Relaxed surfaces of GaZnScTiO6 (P-1)

Miller indices refer to the conventional cell with roughly a = 6.6 Å, b = 6.3 Å, c = 6.0 Å, alpha = 90.0°, beta = 102.1°, gamma = 76.3°. A slab's termination, or an adsorbate's site, needn't be the most stable one. Unless it was free, the lattice is the bulk crystal's, which may come from another functional.

A (100) slab with H2O added as an adsorbate (4 Ga, 2 H, 25 O, 4 Sc, 4 Ti and 4 Zn atoms), relaxed in r2SCAN with the first 12 atoms held:
43
Lattice="5.9121 0 0 0.0604 6.2644 0 0 0 25.4648" pbc="T T F"
O 3.13 0.08 6.342
O 5.751 0.061 6.367
O 3.222 2.996 6.353
O 5.71 2.976 6.361
Sc 4.48 4.678 6.54
Ti 4.454 1.602 6.692
Ga 1.493 0.046 7.237
Zn 1.512 3.114 7.247
O 1.509 1.509 8.329
O 1.539 4.782 8.365
O 4.447 1.513 8.529
O 4.432 4.756 8.48
Ga 4.458 6.219 9.547
Zn 4.376 3.174 9.56
Sc 1.386 1.596 10.299
Ti 1.382 4.674 10.27
O 0.206 3.294 10.365
O 0.165 6.176 10.447
O 2.822 0.005 10.505
O 2.769 3.225 10.593
O 1.671 4.697 12.371
O 1.556 1.657 12.455
O 4.287 1.757 12.528
Sc 3.003 0.064 12.65
O 4.254 4.627 12.599
Ti 3.062 3.259 12.667
Ga 5.91 1.73 13.463
Zn 0.082 4.677 13.473
O 5.793 0.129 14.425
O 2.808 0.148 14.609
O 0.044 3.131 14.604
O 2.895 3.157 14.581
Ga 2.937 1.628 15.642
Zn 2.774 4.804 15.674
Ti 5.732 6.259 16.246
O 4.526 1.559 16.582
O 4.501 4.936 16.569
O 1.116 4.997 16.62
O 1.358 1.528 16.672
Sc 5.766 3.298 16.682
H 1.347 1.857 17.63
O 0.455 2.838 18.542
H 0.83 3.415 19.208

A (100) slab with H2O added as an adsorbate (4 Ga, 2 H, 25 O, 4 Sc, 4 Ti and 4 Zn atoms), relaxed in r2SCAN with the first 12 atoms held:
43
Lattice="5.9121 0 0 0.0604 6.2644 0 0 0 25.4648" pbc="T T F"
O 3.13 0.08 6.342
O 5.751 0.061 6.367
O 3.222 2.996 6.353
O 5.71 2.976 6.361
Sc 4.48 4.678 6.54
Ti 4.454 1.602 6.692
Ga 1.493 0.046 7.237
Zn 1.512 3.114 7.247
O 1.509 1.509 8.329
O 1.539 4.782 8.365
O 4.447 1.513 8.529
O 4.432 4.756 8.48
Ga 4.459 6.219 9.549
Zn 4.374 3.175 9.564
Sc 1.389 1.595 10.296
Ti 1.39 4.669 10.265
O 0.204 3.297 10.37
O 0.167 6.181 10.452
O 2.882 6.257 10.508
O 2.765 3.219 10.595
O 1.669 4.696 12.372
O 1.552 1.662 12.457
O 4.273 1.739 12.517
O 4.235 4.616 12.6
Sc 2.989 0.056 12.662
Ti 3.044 3.247 12.697
Ga 5.892 1.714 13.43
Zn 0.066 4.718 13.424
O 5.83 0.137 14.43
O 5.924 3.153 14.529
O 2.853 0.137 14.624
O 2.892 3.131 14.601
Ga 2.865 1.599 15.71
Zn 2.896 4.798 15.698
Ti 5.81 0.054 16.259
Sc 5.809 3.251 16.51
O 1.246 1.539 16.642
O 4.51 1.578 16.602
O 1.201 4.943 16.63
O 4.606 4.95 16.607
H 1.134 2.39 18.543
O 0.54 3.134 18.739
H 1.114 3.91 18.781

A (100) slab (4 Ga, 24 O, 4 Sc, 4 Ti and 4 Zn atoms), relaxed in r2SCAN with the first 12 atoms held:
40
Lattice="5.9121 0 0 0.0604 6.2644 0 0 0 25.4648" pbc="T T F"
O 3.13 0.08 6.342
O 5.751 0.061 6.367
O 3.222 2.996 6.353
O 5.71 2.976 6.361
Sc 4.48 4.678 6.54
Ti 4.454 1.602 6.692
Ga 1.493 0.046 7.237
Zn 1.512 3.114 7.247
O 1.509 1.509 8.329
O 1.539 4.782 8.365
O 4.447 1.513 8.529
O 4.432 4.756 8.48
Zn 4.375 3.175 9.566
Ga 4.459 6.218 9.551
Sc 1.391 1.595 10.295
Ti 1.393 4.668 10.263
O 0.205 3.296 10.371
O 0.166 6.182 10.454
O 2.881 6.257 10.51
O 2.763 3.22 10.593
O 1.669 4.696 12.371
O 1.552 1.66 12.456
O 4.266 1.736 12.511
O 4.229 4.62 12.594
Sc 2.981 0.058 12.672
Ti 3.04 3.249 12.703
Ga 5.886 1.699 13.414
Zn 0.058 4.742 13.399
O 5.835 0.138 14.435
O 5.917 3.161 14.486
O 2.861 0.144 14.636
O 2.895 3.135 14.601
Ga 2.879 1.607 15.729
Zn 2.922 4.803 15.718
Ti 5.834 0.051 16.273
Sc 5.859 3.24 16.426
O 1.239 1.571 16.622
O 4.53 1.591 16.6
O 1.21 4.92 16.612
O 4.634 4.941 16.606
